Relaxed surfaces of Mg4Rh7Sb6 (Im-3m)

Miller indices refer to the conventional cell with roughly a = 8.5 Å. A slab's termination, or an adsorbate's site, needn't be the most stable one. Unless it was free, the lattice is the bulk crystal's, which may come from another functional.

A (211) slab (12 Mg, 21 Rh and 18 Sb atoms), relaxed in RPBE:
51
Lattice="7.4712 0 0 0 12.2004 0 0 0 24.9059" pbc="T T F"
Sb 4.239 6.363 7.538
Mg 3.731 3.446 7.566
Sb 6.569 1.984 7.73
Sb 6.523 10.183 7.815
Rh 6.221 4.526 8.264
Rh 6.393 7.642 8.397
Mg 1.296 6.011 8.641
Rh 1.24 2.967 8.921
Rh 5.164 0.005 9
Rh 1.156 9.242 9.05
Mg 1.074 12.17 9.063
Sb 3.466 10.26 9.844
Rh 3.724 4.615 9.911
Rh 3.773 7.589 9.892
Sb 3.414 1.816 10.002
Sb 5.928 6.04 10.338
Mg 6.177 2.94 10.644
Mg 6.198 9.173 10.732
Sb 6.531 12.157 11.194
Sb 1.542 4.169 11.322
Sb 1.59 7.968 11.325
Rh 1.25 1.512 11.581
Rh 1.308 10.662 11.573
Rh 3.736 3.002 12.453
Rh 0 6.082 12.453
Mg 3.736 6.085 12.453
Rh 3.736 9.191 12.453
Mg 3.736 12.067 12.453
Rh 6.221 1.512 13.325
Rh 6.163 10.662 13.333
Sb 5.929 4.169 13.583
Sb 5.882 7.968 13.581
Sb 0.94 12.157 13.711
Mg 1.273 9.173 14.174
Mg 1.295 2.94 14.262
Sb 1.543 6.04 14.568
Sb 4.058 1.816 14.904
Rh 3.748 4.615 14.995
Rh 3.698 7.589 15.014
Sb 4.005 10.26 15.062
Mg 6.397 12.17 15.843
Rh 2.307 0.005 15.906
Rh 6.315 9.242 15.856
Rh 6.231 2.967 15.984
Mg 6.175 6.011 16.265
Rh 1.079 7.642 16.509
Rh 1.25 4.526 16.642
Sb 0.948 10.183 17.091
Sb 0.902 1.984 17.176
Mg 3.741 3.446 17.34
Sb 3.233 6.363 17.367

A (211) slab with H added as an adsorbate (1 H, 12 Mg, 21 Rh and 18 Sb atoms), relaxed in RPBE with the first 35 atoms held:
52
Lattice="7.4712 0 0 0 12.2004 0 0 0 24.9059" pbc="T T F"
Mg 3.731 3.446 6.316
Sb 4.239 6.363 6.288
Sb 6.569 1.984 6.48
Sb 6.523 10.183 6.565
Rh 6.221 4.526 7.014
Rh 6.393 7.642 7.147
Mg 1.296 6.011 7.391
Rh 1.24 2.967 7.671
Rh 5.164 0.005 7.75
Rh 1.156 9.242 7.8
Mg 1.074 12.17 7.813
Rh 3.773 7.589 8.642
Sb 3.466 10.26 8.594
Rh 3.724 4.615 8.661
Sb 3.414 1.816 8.752
Sb 5.928 6.04 9.088
Mg 6.177 2.94 9.394
Mg 6.198 9.173 9.482
Sb 6.531 12.157 9.944
Sb 1.542 4.169 10.072
Sb 1.59 7.968 10.075
Rh 1.25 1.512 10.331
Rh 1.308 10.662 10.323
Rh 3.736 3.002 11.203
Rh 0 6.082 11.203
Mg 3.736 6.085 11.203
Rh 3.736 9.191 11.203
Mg 3.736 12.067 11.203
Rh 6.221 1.512 12.075
Rh 6.163 10.662 12.083
Sb 5.929 4.169 12.333
Sb 5.882 7.968 12.331
Sb 0.94 12.157 12.461
Mg 1.273 9.173 12.924
Mg 1.295 2.94 13.012
Sb 1.578 6.053 13.31
Sb 4.054 1.811 13.658
Rh 3.747 4.613 13.756
Rh 3.688 7.6 13.76
Sb 4.011 10.27 13.814
Rh 6.317 9.242 14.607
Mg 6.414 12.173 14.596
Rh 2.304 0.007 14.664
Rh 6.212 2.951 14.733
Mg 6.097 6.007 14.961
Rh 1.048 7.548 15.359
Rh 1.225 4.618 15.462
Sb 0.973 10.146 15.821
Sb 0.911 2.026 15.908
Mg 3.755 3.44 16.108
H 0.398 6.086 16.134
Sb 3.317 6.369 16.138

A (211) slab with H added as an adsorbate (1 H, 12 Mg, 21 Rh and 18 Sb atoms), relaxed in RPBE with the first 35 atoms held:
52
Lattice="7.4712 0 0 0 12.2004 0 0 0 24.9059" pbc="T T F"
Mg 3.731 3.446 6.316
Sb 4.239 6.363 6.288
Sb 6.569 1.984 6.48
Sb 6.523 10.183 6.565
Rh 6.221 4.526 7.014
Rh 6.393 7.642 7.147
Mg 1.296 6.011 7.391
Rh 1.24 2.967 7.671
Rh 5.164 0.005 7.75
Rh 1.156 9.242 7.8
Mg 1.074 12.17 7.813
Rh 3.773 7.589 8.642
Sb 3.466 10.26 8.594
Rh 3.724 4.615 8.661
Sb 3.414 1.816 8.752
Sb 5.928 6.04 9.088
Mg 6.177 2.94 9.394
Mg 6.198 9.173 9.482
Sb 6.531 12.157 9.944
Sb 1.542 4.169 10.072
Sb 1.59 7.968 10.075
Rh 1.25 1.512 10.331
Rh 1.308 10.662 10.323
Rh 3.736 3.002 11.203
Rh 0 6.082 11.203
Mg 3.736 6.085 11.203
Rh 3.736 9.191 11.203
Mg 3.736 12.067 11.203
Rh 6.221 1.512 12.075
Rh 6.163 10.662 12.083
Sb 5.929 4.169 12.333
Sb 5.882 7.968 12.331
Sb 0.94 12.157 12.461
Mg 1.273 9.173 12.924
Mg 1.295 2.94 13.012
Sb 1.553 6.045 13.326
Sb 4.061 1.821 13.649
Rh 3.739 4.605 13.752
Rh 3.714 7.579 13.775
Sb 4.01 10.252 13.81
Rh 6.318 9.241 14.604
Rh 2.333 12.194 14.637
Mg 6.392 12.164 14.589
Rh 6.223 2.976 14.773
Mg 6.122 6.237 14.968
Rh 1.1 7.661 15.268
Rh 1.189 4.515 15.409
H 6.878 4.347 15.683
Sb 0.952 10.196 15.83
Sb 0.925 1.915 15.947
Mg 3.711 3.417 16.096
Sb 3.199 6.329 16.128

A (211) slab with H added as an adsorbate (1 H, 12 Mg, 21 Rh and 18 Sb atoms), relaxed in RPBE with the first 35 atoms held:
52
Lattice="7.4712 0 0 0 12.2004 0 0 0 24.9059" pbc="T T F"
Mg 3.731 3.446 6.316
Sb 4.239 6.363 6.288
Sb 6.569 1.984 6.48
Sb 6.523 10.183 6.565
Rh 6.221 4.526 7.014
Rh 6.393 7.642 7.147
Mg 1.296 6.011 7.391
Rh 1.24 2.967 7.671
Rh 5.164 0.005 7.75
Rh 1.156 9.242 7.8
Mg 1.074 12.17 7.813
Rh 3.773 7.589 8.642
Sb 3.466 10.26 8.594
Rh 3.724 4.615 8.661
Sb 3.414 1.816 8.752
Sb 5.928 6.04 9.088
Mg 6.177 2.94 9.394
Mg 6.198 9.173 9.482
Sb 6.531 12.157 9.944
Sb 1.542 4.169 10.072
Sb 1.59 7.968 10.075
Rh 1.25 1.512 10.331
Rh 1.308 10.662 10.323
Rh 3.736 3.002 11.203
Rh 0 6.082 11.203
Mg 3.736 6.085 11.203
Rh 3.736 9.191 11.203
Mg 3.736 12.067 11.203
Rh 6.221 1.512 12.075
Rh 6.163 10.662 12.083
Sb 5.929 4.169 12.333
Sb 5.882 7.968 12.331
Sb 0.94 12.157 12.461
Mg 1.273 9.173 12.924
Mg 1.295 2.94 13.012
Sb 1.541 6.018 13.308
Sb 4.061 1.8 13.665
Rh 3.752 4.616 13.75
Rh 3.678 7.588 13.75
Sb 3.995 10.256 13.779
Mg 6.439 0.003 14.604
Rh 6.226 2.971 14.739
Rh 6.356 9.424 14.705
Rh 2.282 12.189 14.672
Mg 6.163 5.939 15.023
Rh 1.046 7.601 15.246
Rh 1.245 4.523 15.394
Sb 0.901 1.986 15.936
Sb 1.153 10.09 15.894
H 6.061 10.494 15.91
Mg 3.738 3.437 16.095
Sb 3.218 6.363 16.108
